Relaxed structures: Fm-3m LaTe(100) on P41212 SiO2(001)

5 cells of LaTe(100) on 4 of SiO2(001), with [031] along [100]; the film is strained by −3.1% and −3.1% in the plane and +0.8% along its normal. The learned potential PET-MAD placed the film on the substrate, for up to three pairs of terminations. DFT then relaxed up to 6 Å on each side of the interface, with the rest of the substrate held and the rest of the film rigid, and the same atoms of each slab alone.

The strained slab of Fm-3m LaTe(100) alone (20 La and 20 Te atoms), relaxed in r2SCAN+rVV10:
40
Lattice="9.9073 0 0 0 9.9073 0 0 0 24" pbc="T T F"
Te 3.469 1.093 6.784
Te 9.414 3.074 6.783
Te 5.451 5.056 6.784
Te 1.488 7.037 6.784
Te 7.432 9.019 6.784
La 0.497 0.102 7.342
La 6.442 2.084 7.342
La 2.478 4.065 7.342
La 8.423 6.046 7.342
La 4.46 8.028 7.342
La 3.47 1.093 10.127
La 9.415 3.075 10.127
La 5.452 5.056 10.128
La 1.489 7.037 10.127
La 7.433 9.019 10.128
Te 0.498 0.102 10.507
Te 6.443 2.084 10.507
Te 2.48 4.065 10.507
Te 8.424 6.047 10.507
Te 4.461 8.028 10.507
Te 3.47 1.092 13.534
Te 9.414 3.074 13.534
Te 5.452 5.055 13.534
Te 1.489 7.037 13.534
Te 7.433 9.018 13.534
La 0.499 0.102 13.747
La 6.444 2.084 13.747
La 2.481 4.065 13.747
La 8.425 6.046 13.747
La 4.462 8.028 13.747
La 3.472 1.085 16.634
La 9.416 3.066 16.634
La 5.453 5.048 16.634
La 1.49 7.029 16.634
La 7.435 9.011 16.634
Te 0.499 0.095 17.125
Te 6.444 2.077 17.125
Te 2.481 4.058 17.125
Te 8.425 6.04 17.125
Te 4.462 8.021 17.125

The interface (20 La, 88 O, 44 Si and 20 Te atoms), relaxed in r2SCAN+rVV10:
172
Lattice="9.9073 0 0 0 9.9073 0 0 0 44.8" pbc="T T F"
O 4.165 1.311 7.201
O 9.119 1.311 7.201
O 4.165 6.264 7.201
O 9.119 6.264 7.201
Si 0.475 0.944 7.946
Si 5.429 0.944 7.946
Si 0.475 5.897 7.946
Si 5.429 5.897 7.946
O 1.103 4.433 8.113
O 6.056 4.433 8.113
O 1.103 9.386 8.113
O 6.056 9.386 8.113
O 1.343 1.916 8.881
O 6.297 1.916 8.881
O 1.343 6.87 8.881
O 6.297 6.87 8.881
Si 1.529 3.457 9.331
Si 6.483 3.457 9.331
Si 1.529 8.41 9.331
Si 6.483 8.41 9.331
O 3.064 3.669 9.768
O 8.017 3.669 9.768
O 3.064 8.622 9.768
O 8.017 8.622 9.768
O 0.587 3.775 10.61
O 5.54 3.775 10.61
O 0.587 8.728 10.61
O 5.54 8.728 10.61
Si 4 3.99 11.044
Si 8.954 3.99 11.044
Si 4 8.944 11.044
Si 8.954 8.944 11.044
O 3.791 0.576 11.482
O 8.744 0.576 11.482
O 3.791 5.53 11.482
O 8.744 5.53 11.482
O 3.651 3.046 12.302
O 8.605 3.046 12.302
O 3.651 7.999 12.302
O 8.605 7.999 12.302
Si 3.441 1.513 12.751
Si 8.395 1.513 12.751
Si 3.441 6.466 12.751
Si 8.395 6.466 12.751
O 1.908 1.303 13.201
O 6.862 1.303 13.201
O 1.908 6.256 13.201
O 6.862 6.256 13.201
O 4.385 1.174 14.015
O 9.338 1.174 14.015
O 4.385 6.128 14.015
O 9.338 6.128 14.015
Si 0.964 0.964 14.465
Si 5.918 0.964 14.465
Si 0.964 5.918 14.465
Si 5.918 5.918 14.465
O 1.174 4.385 14.915
O 6.128 4.385 14.915
O 1.174 9.338 14.915
O 6.128 9.338 14.915
O 1.303 1.908 15.729
O 6.256 1.908 15.729
O 1.303 6.862 15.729
O 6.256 6.862 15.729
Si 1.513 3.441 16.179
Si 6.466 3.441 16.179
Si 1.513 8.395 16.179
Si 6.466 8.395 16.179
O 3.046 3.651 16.629
O 7.999 3.651 16.629
O 3.046 8.605 16.629
O 7.999 8.605 16.629
O 0.569 3.779 17.443
O 5.523 3.779 17.443
O 0.569 8.733 17.443
O 5.523 8.733 17.443
Si 3.989 3.989 17.893
Si 8.943 3.989 17.893
Si 3.989 8.943 17.893
Si 8.943 8.943 17.893
O 3.779 0.569 18.343
O 8.733 0.569 18.343
O 3.779 5.523 18.343
O 8.733 5.523 18.343
O 3.651 3.046 19.157
O 8.605 3.046 19.157
O 3.651 7.999 19.157
O 8.605 7.999 19.157
Si 3.441 1.513 19.607
Si 8.395 1.513 19.607
Si 3.441 6.466 19.607
Si 8.395 6.466 19.607
O 6.853 1.364 20.046
O 1.9 6.154 19.974
O 1.92 1.273 20.119
O 6.864 6.233 20.055
O 4.388 1.165 20.868
O 9.326 1.225 20.886
O 4.363 6.109 20.869
O 9.376 6.157 20.866
Si 5.926 0.965 21.304
Si 1.01 5.934 21.301
Si 5.896 5.876 21.294
Si 0.935 0.999 21.373
O 6.218 9.319 21.634
O 6.072 4.33 21.722
O 1.189 4.443 21.915
O 1.001 9.394 21.915
O 1.602 6.943 22.408
O 1.292 1.949 22.633
O 6.22 1.888 22.608
O 6.205 6.81 22.563
Si 6.506 8.364 22.905
Si 6.479 3.429 23.001
Si 1.514 3.454 23.138
Si 1.552 8.411 23.058
O 8.097 8.4 23.244
O 8.032 3.619 23.384
O 2.974 8.925 23.578
O 3.031 3.587 23.691
O 9.169 5.956 23.79
O 5.594 8.829 24.127
O 5.589 3.965 24.296
Si 8.943 7.487 24.286
O 0.527 3.726 24.443
O 0.534 8.211 24.357
Si 8.882 4.484 24.513
Si 4.052 4.432 24.613
O 3.765 5.99 24.599
Si 4.13 9.306 24.729
O 4.281 1.001 25.009
O 8.173 7.473 25.697
La 2.787 7.149 26.293
La 0.579 3.038 26.973
La 7.086 5.188 26.955
La 4.567 0.914 27.183
Te 3.759 4.059 27.172
Te 7.561 2.016 27.489
La 8.518 8.834 27.495
Te 1.556 0.049 27.604
Te 0.146 5.995 27.815
Te 5.493 7.816 27.812
Te 0.726 2.968 30.613
Te 6.641 4.959 30.597
Te 4.664 1.013 30.749
La 7.646 2.006 30.839
Te 8.615 8.918 30.822
La 3.678 3.989 30.91
La 9.606 5.926 30.92
Te 2.67 6.931 30.859
La 5.631 7.922 30.932
La 1.695 9.897 30.864
Te 7.642 1.978 34.01
Te 3.679 3.959 34.01
Te 9.623 5.941 34.01
Te 5.66 7.922 34.01
Te 1.697 9.903 34.01
La 4.671 0.988 34.224
La 0.708 2.969 34.224
La 6.652 4.95 34.224
La 2.689 6.932 34.224
La 8.634 8.913 34.224
La 7.644 1.97 37.111
La 3.681 3.952 37.111
La 9.625 5.933 37.111
La 5.662 7.915 37.111
La 1.699 9.896 37.111
Te 4.671 0.981 37.601
Te 0.708 2.962 37.601
Te 6.652 4.944 37.601
Te 2.689 6.925 37.601
Te 8.634 8.906 37.601
